Relaxed structures from a DFT study of the etch step (*Ge)(*Si)(*SiF)SiF → the surface without it + SiF2(g) (SiF2 leaving, with its neighbour's F; Ge in place of one of the site's Si neighbours) on Si(100)-(2×1), with one F on each dimer atom

They can include metastable forms and reference structures, such as a clean host or a free molecule. Learned potentials proposed many of the starting structures, and made any amorphous part.

A slab (F6GeH16Si54), relaxed in r2SCAN+rVV10 with the first 32 atoms held:
77
Lattice="10.8715 0 0 0 10.8715 0 0 0 25" pbc="T T F"
H 0.806 0.806 6.004
H 6.24 0.804 6
H 1.912 1.912 6.004
H 7.35 1.914 6
H 3.523 3.523 6.004
H 8.957 3.522 6
H 4.63 4.63 6.004
H 10.068 4.632 6
H 0.804 6.24 6
H 6.241 6.241 6.004
H 1.914 7.35 6
H 7.348 7.348 6.004
H 3.522 8.957 6
H 8.959 8.959 6.004
H 4.632 10.068 6
H 10.066 10.066 6.004
Si 0 0 6.927
Si 5.436 0 6.927
Si 2.718 2.718 6.927
Si 8.154 2.718 6.927
Si 0 5.436 6.927
Si 5.436 5.436 6.927
Si 2.718 8.154 6.927
Si 8.154 8.154 6.927
Si 4.077 1.359 8.286
Si 9.513 1.359 8.286
Si 1.359 4.077 8.286
Si 6.795 4.077 8.286
Si 4.077 6.795 8.286
Si 9.513 6.795 8.286
Si 1.359 9.513 8.286
Si 6.795 9.513 8.286
Si 8.14 0.014 9.636
Si 5.478 2.677 9.625
Si 10.864 2.739 9.65
Si 2.689 5.463 9.642
Si 5.413 8.162 9.65
Si 10.868 8.159 9.629
Si 8.167 5.417 9.657
Si 2.736 10.856 9.659
Si 4.096 4.054 10.876
Si 1.378 1.383 10.965
Si 1.323 6.83 11.034
Si 6.769 6.777 10.963
Si 9.502 9.526 10.952
Si 6.814 1.339 11.062
Si 9.532 4.083 11.072
Si 4.07 9.492 11.077
Si 0.004 0.023 12.274
Si 2.773 2.771 12.279
Si 5.373 5.386 12.281
Si 8.125 8.157 12.269
Si 8.176 2.711 12.44
Si 5.443 10.852 12.443
Si 10.869 5.491 12.452
Si 2.681 8.133 12.465
Si 9.632 1.377 13.749
Si 4.127 1.453 13.73
Si 6.703 4.028 13.729
Si 3.86 6.487 13.718
Si 9.418 6.857 13.743
Si 6.768 9.39 13.747
Si 1.305 9.594 13.748
Ge 1.683 4.333 13.763
Si 2.286 0.561 14.896
Si 0.662 2.367 14.94
Si 7.576 5.881 14.89
Si 5.75 7.485 14.911
Si 10.344 8.679 14.935
Si 8.627 10.392 14.928
Si 4.795 3.367 14.952
F 2.66 0.178 16.41
F 7.956 5.518 16.407
F 5.433 7.911 16.422
F 10.718 8.3 16.448
F 8.235 10.785 16.433
F 0.236 2.66 16.455

A slab (F6GeH16Si54), relaxed in r2SCAN+rVV10 with the first 32 atoms held:
77
Lattice="10.8715 0 0 0 10.8715 0 0 0 25" pbc="T T F"
H 0.806 0.806 6.004
H 6.24 0.804 6
H 1.912 1.912 6.004
H 7.35 1.914 6
H 3.523 3.523 6.004
H 8.957 3.522 6
H 4.63 4.63 6.004
H 10.068 4.632 6
H 0.804 6.24 6
H 6.241 6.241 6.004
H 1.914 7.35 6
H 7.348 7.348 6.004
H 3.522 8.957 6
H 8.959 8.959 6.004
H 4.632 10.068 6
H 10.066 10.066 6.004
Si 0 0 6.927
Si 5.436 0 6.927
Si 2.718 2.718 6.927
Si 8.154 2.718 6.927
Si 0 5.436 6.927
Si 5.436 5.436 6.927
Si 2.718 8.154 6.927
Si 8.154 8.154 6.927
Si 4.077 1.359 8.286
Si 9.513 1.359 8.286
Si 1.359 4.077 8.286
Si 6.795 4.077 8.286
Si 4.077 6.795 8.286
Si 9.513 6.795 8.286
Si 1.359 9.513 8.286
Si 6.795 9.513 8.286
Si 5.466 2.69 9.641
Si 8.163 5.413 9.65
Si 2.675 5.477 9.624
Si 0.013 8.142 9.633
Si 2.739 10.863 9.648
Si 8.158 10.868 9.631
Si 10.856 2.736 9.661
Si 5.418 8.167 9.659
Si 4.056 4.097 10.872
Si 6.831 1.325 11.039
Si 1.385 1.375 10.964
Si 6.778 6.768 10.965
Si 9.525 9.502 10.952
Si 9.49 4.069 11.08
Si 1.337 6.815 11.056
Si 4.084 9.534 11.073
Si 0.024 0.002 12.274
Si 2.793 2.754 12.272
Si 5.386 5.371 12.281
Si 8.152 8.131 12.271
Si 10.841 5.457 12.434
Si 2.708 8.176 12.433
Si 5.477 0.014 12.465
Si 8.131 2.682 12.474
Si 4.321 1.677 13.709
Si 6.453 3.833 13.722
Si 4.038 6.719 13.72
Si 9.382 6.77 13.747
Si 6.856 9.429 13.747
Si 1.385 9.632 13.745
Si 9.6 1.3 13.753
Ge 1.459 4.139 13.776
Si 2.427 0.659 14.908
Si 0.578 2.234 14.921
Si 7.47 5.736 14.905
Si 5.887 7.582 14.885
Si 10.396 8.626 14.928
Si 8.683 10.343 14.938
Si 3.44 4.815 14.969
F 2.761 0.223 16.413
F 0.207 2.577 16.444
F 7.897 5.423 16.417
F 5.517 7.951 16.404
F 10.79 8.233 16.432
F 8.306 10.717 16.451
